Relaxed structures from a DFT study of N on O's site in a stack of amorphous Al2O3 between W(110) electrodes with 6.2 more O per nm²

They can include metastable forms and reference structures, such as a clean host or a free molecule. Learned potentials proposed many of the starting structures, and made any amorphous part.

A periodic cell (Al66NO112W80), relaxed in r2SCAN:
259
Lattice="10.3903 0 0 -0.9665 10.9352 0 0.2203 -0.4904 27.9733" pbc="T T T"
W 0.662 0.269 0.005
W 0.19 5.741 0.004
W 5.222 6.97 0.044
W 5.059 9.615 0.013
W 3.163 2.243 0.128
W 0.548 2.869 0.055
W 5.68 4.17 0.092
W 2.682 7.653 0.076
W 8.973 10.071 2.143
W 4.625 0.485 2.205
W 1.977 1.177 2.231
W 9.672 1.887 2.186
W 7.055 2.529 2.22
W 4.361 3.237 2.236
W 1.7 3.944 2.187
W 9.436 4.619 2.167
W 6.793 5.265 2.192
W 1.465 6.669 2.196
W 9.223 7.343 2.175
W 6.559 8.002 2.152
W 1.236 9.394 2.179
W 6.294 10.723 2.162
W 4.126 5.961 2.256
W 3.89 8.695 2.26
W 0.74 0.152 4.434
W 8.486 0.832 4.434
W 0.501 2.89 4.446
W 8.226 3.577 4.447
W 0.25 5.622 4.429
W 7.994 6.3 4.418
W 0.007 8.367 4.423
W 7.748 9.038 4.404
W 5.09 9.716 4.439
W 5.814 1.516 4.459
W 3.161 2.189 4.46
W 5.591 4.245 4.471
W 2.921 4.934 4.459
W 5.344 6.97 4.459
W 2.663 7.676 4.462
W 2.423 10.405 4.476
W 9.206 7.331 6.624
W 6.526 8.001 6.634
W 6.295 10.765 6.638
W 4.617 0.494 6.735
W 9.675 1.877 6.693
W 7.054 2.547 6.695
W 4.36 3.215 6.704
W 1.681 3.904 6.67
W 9.443 4.605 6.695
W 6.793 5.264 6.75
W 4.118 5.961 6.708
W 1.464 6.63 6.657
W 3.86 8.695 6.7
W 1.237 9.397 6.717
W 8.955 10.095 6.668
W 1.953 1.166 6.751
W 7.793 9.087 8.742
W 2.836 4.869 8.849
W -0.07 8.304 8.753
W 5.258 9.72 8.794
W 8.444 0.96 8.905
W 5.737 1.531 8.924
W 3.146 2.207 8.852
W 5.605 4.14 8.895
W 0.149 5.704 8.9
W 7.98 6.431 8.892
W 5.328 7.107 8.898
W 2.579 7.665 8.925
W 0.714 0.204 9.018
W 0.485 2.849 9.005
W 8.229 3.668 9.008
W 2.398 10.289 9.095
O 1.815 6.057 10.138
O 4.429 5.197 10.155
O 9.281 9.449 10.188
O 6.763 0.412 10.253
O 2.126 3.442 10.282
O 4.197 1.166 10.444
O 10.011 1.345 10.429
O -0.305 4.194 10.357
O 6.74 6.589 10.412
O 1.025 10.749 10.521
O 7.036 3.812 10.56
O 2.656 8.864 10.793
Al 4.358 8.325 11.026
Al 1.072 4.288 11.675
Al 6.891 -0.061 11.937
Al 4.28 5.269 11.895
Al 1.178 9.568 11.866
Al 8.756 9.56 11.903
O 8.592 -0.092 12.156
Al 4.066 1.058 12.246
Al 6.846 6.821 12.222
O 4.927 6.907 12.168
O 8.256 7.942 12.162
O 5.276 9.273 12.214
Al 9.789 1.427 12.345
Al 7.242 3.889 12.418
O 0.728 7.926 12.443
O 0.797 2.686 12.531
O 5.389 4.142 12.552
O 2.688 5.203 12.577
O 7.988 5.507 12.618
O 8.343 2.477 12.691
O 0.324 5.523 12.708
Al 9.45 6.715 12.787
O -0.32 10.317 12.784
O 2.368 10.48 12.846
O 5.739 0.842 12.949
O 3.526 2.474 13.196
Al 1.773 6.66 13.165
O 3.208 7.987 13.719
Al 5.005 8.201 13.703
Al 1.872 2.51 13.897
O 6.462 7.213 14.051
O 9.79 1.06 14.207
Al 4.948 3.352 14.151
O 6.822 3.576 14.287
Al 2.413 9.446 14.323
Al 8.359 2.092 14.504
O 9.3 7.308 14.494
Al 5.78 0.303 14.708
Al 0.63 -0.158 14.792
O 1.975 1.027 14.815
O 5.45 9.551 14.814
O 1.562 6.508 15.011
O 0.815 9.231 15
O 1.523 3.689 15.189
O 4.823 1.87 15.339
O 4.178 4.519 15.319
Al 7.719 7.323 15.29
O 3.296 10.471 15.388
O 7.157 1.167 15.466
O 9.027 3.448 15.473
Al 2.499 5.108 15.575
Al 0.273 7.645 15.583
Al 7.584 4.408 15.677
Al 3.317 0.911 15.969
O 7.988 5.948 16.339
Al 0.13 3.562 16.381
O 7.376 8.654 16.379
Al 5.64 9.037 16.541
O -0.801 10.555 16.562
O 6.387 3.816 16.737
Al 6.118 2.079 16.757
O 4.567 7.726 16.801
Al 4.72 4.319 17.173
O 0.246 5.116 17.224
O -0.575 7.774 17.154
O 2.895 5.257 17.309
O 0.232 2.284 17.443
Al 8.734 9.25 17.418
N 2.681 0.627 17.578
O 4.585 2.59 17.708
Al 0.896 0.772 17.857
Al 9.147 6.097 17.943
O 5.177 10.167 17.864
O 7.129 1.647 18.107
Al 3.865 6.788 18.085
O 5.257 5.616 18.291
O 2.479 8.342 18.342
Al 1.522 5.275 18.611
O 7.934 10.107 18.643
Al 3.694 1.473 18.744
O 8.284 4.528 18.687
Al 3.728 9.558 18.743
Al 7.538 0.135 18.947
O 7.887 6.901 19.098
Al 7.756 2.914 19.209
Al 6.716 5.366 19.307
O 0.27 6.448 19.28
Al 1.038 8.097 19.393
O 2.945 6.127 19.543
O -0.011 9.413 19.615
O 0.955 1.124 19.74
O 4.253 0.04 19.756
O 6.197 3.602 19.84
O 0.964 4.117 19.836
O 4.54 8.358 19.898
O 3.353 2.638 20.026
O 8.532 1.633 20.079
Al 1.601 2.605 20.404
O 7.05 -0.33 20.673
Al 0.871 -0.282 20.807
Al -0.149 5.263 20.848
Al 3.376 7.259 20.791
Al 7.89 7.211 20.855
Al 4.86 3.231 20.984
O 6.528 6.039 21.02
O 1.808 8.038 21.064
Al 5.477 9.057 21.312
Al 4.012 0.157 21.523
Al 8.322 0.67 21.482
O 9.081 4.145 21.486
O 9.487 6.867 21.513
O 3.967 4.614 21.803
O 9.81 -0.271 21.878
O 7.171 8.517 21.868
O 2.241 0.218 21.956
O 4.824 1.688 21.963
O 1.171 5.618 22.038
O 1.664 2.801 22.183
O 4.428 7.234 22.237
O 3.979 9.706 22.184
Al 0.727 7.37 22.344
O 6.193 3.81 22.404
Al 5.431 5.592 22.387
Al 2.342 4.42 22.494
Al 7.944 3.525 22.553
O 7.619 1.754 22.695
Al 8.487 9.186 23.092
O -0.099 8.695 23.213
Al 5.922 2.09 23.317
Al 1.524 1.352 23.383
Al 3.626 8.47 23.511
O 2.184 7.294 23.739
O 5.912 5.903 24.091
O 0.016 2.167 24.222
O 2.578 4.565 24.246
O 7.59 10.447 24.174
O 5.72 0.554 24.292
O 3.077 1.665 24.293
O 8.042 3.835 24.329
O 8.137 7.816 24.347
O 5.288 8.697 24.385
O 2.549 9.698 24.433
O 0.949 -0.048 24.481
O 5.281 3.174 24.675
O -0.087 5.362 24.666
Al 0.792 9.278 24.744
Al 5.953 10.323 24.834
Al 4.075 0.344 24.917
Al 9.726 3.654 24.918
Al 1.603 6.047 24.904
Al 6.492 7.388 24.894
Al 3.532 3.261 24.983
Al 9.764 0.595 25.093
Al 6.499 4.521 25.192
Al 9.215 6.723 25.331
O 0.395 7.623 25.581
O 7.701 5.837 25.883
O 8.669 1.578 26.2
O 6.881 -0.34 26.619
O 2.766 3.037 26.56
O 5.166 4.91 26.562
O 2.177 5.769 26.601
O 6.348 7.926 26.645
O 8.78 10.199 26.572
O 4.264 0.51 26.669
O 10.174 3.619 26.68
O 1.042 9.679 26.651
W 0.235 7.873 27.73
W 8.361 2.939 27.844
W 8.635 0.361 27.881
W 3.216 4.486 27.938
W 8.23 5.782 27.894
W 8.113 8.438 27.932
W 5.948 1.018 27.965
W 2.656 9.784 27.968

A periodic cell (Al66NO112W80), relaxed in r2SCAN:
259
Lattice="10.3903 0 0 -0.9665 10.9352 0 0.2203 -0.4904 27.9733" pbc="T T T"
W 0.669 0.261 0.005
W 0.192 5.737 0.008
W 5.221 6.96 0.042
W 5.061 9.607 0.012
W 3.165 2.235 0.124
W 0.55 2.862 0.059
W 5.682 4.163 0.091
W 2.684 7.647 0.077
W 8.974 10.067 2.144
W 4.627 0.481 2.204
W 1.978 1.173 2.232
W 9.673 1.883 2.185
W 7.056 2.524 2.219
W 4.361 3.232 2.235
W 1.701 3.94 2.187
W 9.436 4.616 2.169
W 6.793 5.26 2.193
W 1.465 6.666 2.197
W 9.224 7.34 2.178
W 6.56 7.998 2.151
W 1.238 9.391 2.179
W 6.295 10.719 2.162
W 4.126 5.957 2.256
W 3.89 8.691 2.26
W 0.739 0.151 4.434
W 8.486 0.831 4.434
W 0.5 2.889 4.446
W 8.225 3.576 4.447
W 0.249 5.622 4.429
W 7.993 6.3 4.419
W 0.006 8.367 4.424
W 7.747 9.037 4.404
W 5.089 9.716 4.439
W 5.812 1.515 4.459
W 3.16 2.188 4.459
W 5.589 4.244 4.469
W 2.919 4.933 4.458
W 5.342 6.969 4.46
W 2.662 7.676 4.463
W 2.423 10.404 4.477
W 9.203 7.335 6.624
W 6.523 8.005 6.633
W 6.294 10.768 6.636
W 4.614 0.497 6.736
W 9.674 1.879 6.692
W 7.05 2.55 6.692
W 4.357 3.217 6.701
W 1.679 3.907 6.668
W 9.438 4.608 6.694
W 6.789 5.268 6.749
W 4.114 5.965 6.705
W 1.461 6.633 6.658
W 3.857 8.698 6.704
W 1.234 9.4 6.719
W 8.954 10.098 6.67
W 1.951 1.167 6.751
W 7.788 9.092 8.741
W 2.831 4.875 8.844
W -0.073 8.312 8.756
W 5.257 9.731 8.792
W 8.437 0.971 8.902
W 5.731 1.538 8.924
W 3.141 2.211 8.851
W 5.598 4.149 8.892
W 0.142 5.712 8.894
W 7.975 6.441 8.892
W 5.32 7.107 8.899
W 2.573 7.672 8.928
W 0.718 0.209 9.026
W 0.482 2.857 9.001
W 8.22 3.671 9.006
W 2.39 10.296 9.107
O 4.431 5.234 10.143
O 1.803 6.053 10.139
O 9.272 9.46 10.187
O 6.758 0.422 10.254
O 2.125 3.453 10.275
O 10.077 4.205 10.347
O 4.187 1.166 10.445
O 10.005 1.363 10.425
O 6.741 6.615 10.416
O 1.019 10.743 10.547
O 7.021 3.847 10.553
O 2.662 8.866 10.803
Al 4.372 8.353 11.016
Al 1.074 4.324 11.658
Al 6.886 -0.027 11.944
Al 4.268 5.303 11.883
Al 1.196 9.555 11.889
Al 8.749 9.581 11.898
O 8.593 -0.064 12.148
Al 4.043 1.071 12.249
Al 6.843 6.849 12.223
O 4.928 6.935 12.173
O 8.252 7.964 12.174
O 5.283 9.299 12.216
Al 9.75 1.501 12.314
Al 7.204 3.921 12.417
O 0.735 7.909 12.436
O 0.775 2.726 12.508
O 5.357 4.162 12.542
O 2.678 5.224 12.563
O 7.968 5.53 12.629
O 8.29 2.503 12.675
O 0.31 5.523 12.722
Al 9.449 6.73 12.789
O -0.315 10.273 12.806
O 2.394 10.47 12.868
O 5.719 0.861 12.953
O 3.491 2.498 13.178
Al 1.767 6.658 13.186
Al 5.006 8.233 13.692
O 3.225 7.994 13.777
Al 1.83 2.514 13.884
Al 4.907 3.37 14.146
O 6.453 7.248 14.075
O 9.796 1.113 14.153
O 6.776 3.608 14.279
Al 2.445 9.466 14.37
Al 8.348 2.113 14.491
O 9.297 7.324 14.499
Al 0.63 -0.168 14.69
Al 5.731 0.348 14.72
O 1.977 1.004 14.735
O 5.412 9.58 14.832
O 1.547 6.483 15.022
O 0.849 9.205 14.985
O 1.479 3.63 15.245
O 4.787 1.895 15.328
O 4.122 4.521 15.333
Al 7.725 7.339 15.3
O 9 3.501 15.418
O 7.138 1.188 15.451
O 3.272 10.507 15.484
Al 2.432 5.07 15.615
Al 0.28 7.651 15.581
Al 7.548 4.434 15.662
Al 3.225 0.956 15.989
O 7.966 5.965 16.348
Al 0.05 3.533 16.42
O 7.37 8.657 16.417
O -0.827 10.53 16.393
Al 5.682 9.143 16.556
O 6.354 3.837 16.726
Al 6.118 2.093 16.762
O 4.5 8.013 17.102
Al 4.691 4.297 17.18
O 0.24 5.099 17.242
O -0.577 7.781 17.151
O 2.876 5.275 17.333
Al 8.774 9.285 17.348
O 10.269 2.265 17.494
N 2.429 0.825 17.553
O 4.581 2.542 17.714
Al 0.6 0.764 17.895
O 5.351 10.254 17.911
Al 9.142 6.126 17.962
O 7.194 1.736 18.075
Al 3.822 6.777 18.145
O 5.245 5.649 18.238
O 2.445 8.303 18.418
O 8.236 10.466 18.495
Al 1.506 5.27 18.637
Al 3.867 9.424 18.632
Al 3.614 1.421 18.712
O 8.275 4.599 18.706
Al 7.673 0.252 18.921
O 7.871 6.968 19.109
Al 7.779 2.975 19.206
Al 6.688 5.407 19.296
O 0.26 6.439 19.303
Al 1.029 8.088 19.464
O 4.243 -0.05 19.639
O 2.951 6.083 19.595
O -0.062 9.352 19.714
O 0.882 1.123 19.794
O 6.182 3.639 19.807
O 0.964 4.095 19.845
O 4.588 8.303 19.915
O 3.348 2.577 20.027
O 8.5 1.672 20.101
Al 1.597 2.578 20.415
O 6.195 10.569 20.605
Al 0.875 -0.291 20.839
Al 3.384 7.25 20.817
Al 4.864 3.195 20.95
Al -0.146 5.238 20.869
Al 7.898 7.192 20.881
O 6.52 6.038 21.022
O 1.819 8.017 21.114
Al 5.525 9.071 21.276
Al 4.034 0.113 21.433
Al 8.348 0.676 21.492
O 9.08 4.113 21.483
O 9.486 6.827 21.544
O 3.977 4.557 21.802
O 9.819 -0.265 21.913
O 2.277 0.197 21.941
O 4.868 1.633 21.904
O 7.184 8.506 21.882
O 1.176 5.591 22.055
O 4.023 9.687 22.146
O 1.67 2.781 22.192
O 4.394 7.172 22.276
O 6.204 3.778 22.388
Al 5.425 5.558 22.388
Al 0.729 7.343 22.376
Al 2.355 4.395 22.495
Al 7.95 3.501 22.56
O 7.63 1.728 22.713
Al 8.493 9.178 23.11
O -0.103 8.68 23.222
Al 5.92 2.062 23.294
Al 1.544 1.335 23.381
Al 3.637 8.452 23.495
O 2.165 7.289 23.766
O 5.928 5.877 24.088
O 0.031 2.155 24.23
O 2.596 4.553 24.247
O 7.598 10.431 24.191
O 5.725 0.535 24.282
O 3.095 1.657 24.285
O 8.056 3.823 24.33
O 8.134 7.798 24.352
O 5.291 8.682 24.383
O 2.561 9.685 24.413
O 0.966 -0.06 24.481
O 5.296 3.155 24.663
O -0.077 5.351 24.671
Al 0.806 9.26 24.741
Al 5.956 10.309 24.834
Al 4.083 0.329 24.906
Al 9.737 3.641 24.922
Al 1.617 6.017 24.905
Al 6.487 7.372 24.889
Al 3.551 3.248 24.982
Al 9.778 0.585 25.096
Al 6.511 4.5 25.192
Al 9.215 6.708 25.329
O 0.374 7.625 25.597
O 7.711 5.816 25.89
O 8.679 1.569 26.203
O 6.883 -0.349 26.618
O 2.777 3.03 26.556
O 5.168 4.895 26.557
O 2.176 5.759 26.604
O 6.348 7.911 26.643
O 1.057 9.673 26.649
O 8.791 10.193 26.575
O 4.267 0.502 26.662
O 10.176 3.614 26.685
W 0.233 7.867 27.726
W 8.361 2.929 27.844
W 8.638 0.352 27.882
W 3.218 4.478 27.938
W 8.232 5.776 27.896
W 8.112 8.428 27.936
W 5.949 1.01 27.962
W 2.661 9.779 27.968

A periodic cell (Al66NO112W80), relaxed in r2SCAN:
259
Lattice="10.3903 0 0 -0.9665 10.9352 0 0.2203 -0.4904 27.9733" pbc="T T T"
W 0.664 0.267 -0.001
W 0.188 5.747 0.006
W 5.215 6.968 0.043
W 5.056 9.614 0.008
W 3.16 2.245 0.124
W 0.543 2.872 0.052
W 5.675 4.167 0.093
W 2.674 7.654 0.076
W 8.973 10.072 2.141
W 4.624 0.486 2.202
W 1.975 1.18 2.227
W 9.671 1.888 2.182
W 7.054 2.528 2.218
W 4.358 3.238 2.234
W 1.697 3.945 2.185
W 9.434 4.62 2.166
W 6.791 5.264 2.191
W 1.462 6.671 2.197
W 9.222 7.344 2.176
W 6.558 8.002 2.151
W 1.235 9.397 2.175
W 6.293 10.723 2.159
W 4.123 5.962 2.256
W 3.888 8.697 2.257
W 0.74 0.155 4.432
W 8.487 0.834 4.432
W 0.501 2.892 4.445
W 8.227 3.578 4.445
W 0.249 5.623 4.43
W 7.993 6.302 4.418
W 0.006 8.369 4.422
W 7.749 9.041 4.402
W 5.091 9.718 4.436
W 5.813 1.518 4.457
W 3.16 2.192 4.459
W 5.59 4.247 4.471
W 2.921 4.935 4.46
W 5.344 6.972 4.457
W 2.662 7.678 4.462
W 2.422 10.408 4.473
W 9.209 7.334 6.623
W 6.528 8.005 6.632
W 6.296 10.768 6.635
W 4.619 0.497 6.732
W 1.954 1.168 6.749
W 9.676 1.881 6.693
W 7.056 2.55 6.696
W 4.363 3.218 6.706
W 1.684 3.906 6.672
W 9.445 4.608 6.694
W 6.797 5.266 6.747
W 4.122 5.962 6.711
W 1.467 6.632 6.658
W 3.861 8.699 6.693
W 1.238 9.4 6.716
W 8.956 10.098 6.667
W 7.799 9.091 8.743
W 3.147 2.205 8.849
W -0.067 8.306 8.751
W 5.258 9.72 8.789
W 8.448 0.96 8.903
W 5.739 1.534 8.922
W 5.613 4.136 8.907
W 2.842 4.874 8.852
W 0.153 5.705 8.902
W 7.985 6.432 8.887
W 5.342 7.122 8.88
W 2.587 7.66 8.922
W 0.715 0.208 9.018
W 0.485 2.851 9.007
W 8.232 3.676 9.018
W 2.402 10.289 9.09
O 1.816 6.058 10.141
O 6.77 0.415 10.25
O 4.417 5.127 10.184
O 9.288 9.453 10.193
O 2.126 3.437 10.277
O 4.205 1.175 10.447
O 10.006 1.342 10.434
O -0.297 4.197 10.363
O 6.732 6.572 10.404
O 1.996 -0.181 10.516
O 7.058 3.791 10.584
O 2.657 8.866 10.792
Al 4.357 8.312 11.01
Al 1.081 4.289 11.676
Al 6.895 -0.073 11.927
Al 4.292 5.252 11.914
Al 1.183 9.572 11.855
Al 8.761 9.564 11.907
O 8.593 -0.092 12.174
Al 4.082 1.067 12.246
Al 6.856 6.813 12.21
O 4.925 6.9 12.159
O 8.264 7.943 12.157
O 5.273 9.265 12.194
Al 9.801 1.415 12.364
Al 7.279 3.892 12.446
O 0.81 2.669 12.524
O 0.741 7.938 12.471
O 5.434 4.161 12.595
O 2.692 5.195 12.576
O 8.011 5.511 12.611
O 8.375 2.483 12.743
O 0.335 5.529 12.71
Al 9.46 6.72 12.787
O -0.315 10.335 12.787
O 2.361 10.495 12.846
O 5.756 0.837 12.949
O 3.552 2.48 13.204
Al 1.782 6.652 13.184
O 3.205 7.986 13.713
Al 5.003 8.184 13.674
Al 1.893 2.534 13.884
O 6.464 7.205 14.032
O 9.793 1.042 14.246
Al 4.982 3.389 14.182
O 6.878 3.581 14.348
Al 2.402 9.442 14.303
O 9.305 7.302 14.497
Al 8.365 2.082 14.554
Al 5.798 0.297 14.701
Al 0.645 -0.145 14.819
O 5.431 9.538 14.785
O 1.979 1.071 14.87
O 1.577 6.524 15.042
O 0.81 9.251 15.027
O 1.497 3.752 15.099
O 4.845 1.88 15.329
O 4.196 4.561 15.306
Al 7.714 7.298 15.279
O 3.29 10.479 15.361
O 7.152 1.151 15.514
Al 2.512 5.108 15.608
Al 0.268 7.642 15.595
O 9.027 3.33 15.672
Al 7.604 4.362 15.793
Al 3.367 0.957 15.944
O 7.36 8.659 16.332
Al 0.227 3.548 16.402
O 7.992 5.94 16.351
Al 5.604 9.009 16.498
O -0.775 10.571 16.638
Al 6.087 2.087 16.79
O 6.334 3.821 16.799
O 4.59 7.673 16.802
Al 4.638 4.384 17.22
O 0.218 5.108 17.236
O 9.787 7.782 17.153
O 2.845 4.984 17.336
O 0.791 2.3 17.376
Al 8.693 9.24 17.425
N 2.904 0.392 17.595
O 4.492 2.591 17.657
O 4.934 10.198 17.723
Al 1.055 0.685 17.868
Al 9.142 6.086 17.958
O 7.066 1.609 18.181
Al 3.144 10.016 18.235
O 2.439 8.427 18.334
O 5.246 5.642 18.36
Al 4.112 7.085 18.373
Al 1.551 5.273 18.595
O 7.709 10.019 18.575
O 8.255 4.504 18.686
Al 7.252 -0.033 18.801
Al 3.662 1.569 18.788
O 7.878 6.877 19.123
Al 7.729 2.901 19.245
Al 6.706 5.35 19.344
O 0.254 6.458 19.271
Al 1.023 8.096 19.39
O 2.902 6.212 19.496
O -0.022 9.463 19.514
O 4.233 0.114 19.742
O 1.056 1.103 19.693
O 6.161 3.581 19.847
O 0.925 4.148 19.845
O 4.654 8.099 19.892
O 3.31 2.718 20.035
O 8.703 1.857 20.183
Al 1.549 2.637 20.398
O 7.008 -0.261 20.578
Al 0.88 -0.291 20.797
Al -0.152 5.313 20.848
Al 3.337 7.246 20.846
Al 7.863 7.199 20.877
Al 4.847 3.229 21.014
O 6.525 6.015 21.067
O 1.776 8.086 21.065
Al 5.475 9.083 21.166
Al 8.327 0.713 21.384
Al 4.009 0.131 21.505
O 9.49 6.939 21.502
O 9.069 4.278 21.58
O 9.787 -0.276 21.815
O 3.947 4.592 21.812
O 7.126 8.551 21.818
O 2.234 0.205 21.946
O 4.798 1.67 21.963
O 1.19 5.663 22.024
O 3.99 9.651 22.101
O 1.626 2.803 22.177
O 4.307 7.137 22.33
O 6.174 3.786 22.408
Al 5.395 5.582 22.413
Al 0.709 7.407 22.358
Al 7.937 3.508 22.541
Al 2.317 4.423 22.487
O 7.602 1.727 22.665
Al 8.453 9.196 23.064
O -0.134 8.729 23.211
Al 5.917 2.077 23.308
Al 1.514 1.356 23.384
Al 3.623 8.461 23.497
O 2.104 7.343 23.775
O 5.9 5.884 24.109
O 0.005 2.168 24.22
O 2.562 4.571 24.238
O 7.591 10.441 24.171
O 5.711 0.542 24.275
O 3.066 1.676 24.283
O 8.021 3.804 24.332
O 8.098 7.797 24.303
O 5.269 8.697 24.384
O 2.547 9.721 24.387
O 0.954 -0.036 24.483
O 5.27 3.16 24.678
O -0.103 5.364 24.655
Al 0.791 9.279 24.729
Al 5.949 10.319 24.822
Al 4.067 0.355 24.909
Al 9.709 3.652 24.913
Al 1.584 6.038 24.898
Al 6.461 7.386 24.884
Al 3.523 3.267 24.977
Al 9.762 0.592 25.089
Al 6.495 4.503 25.195
Al 9.184 6.719 25.291
O 0.325 7.647 25.589
O 7.708 5.82 25.885
O 8.669 1.573 26.2
O 6.878 -0.342 26.61
O 2.76 3.039 26.555
O 5.157 4.902 26.565
O 2.163 5.775 26.592
O 6.344 7.918 26.638
O 1.056 9.677 26.641
O 8.783 10.196 26.568
O 4.261 0.514 26.661
O 10.163 3.627 26.678
W 0.218 7.872 27.711
W 8.355 2.933 27.842
W 8.634 0.356 27.878
W 3.21 4.488 27.934
W 8.229 5.781 27.891
W 8.101 8.431 27.937
W 5.945 1.016 27.959
W 2.655 9.784 27.966
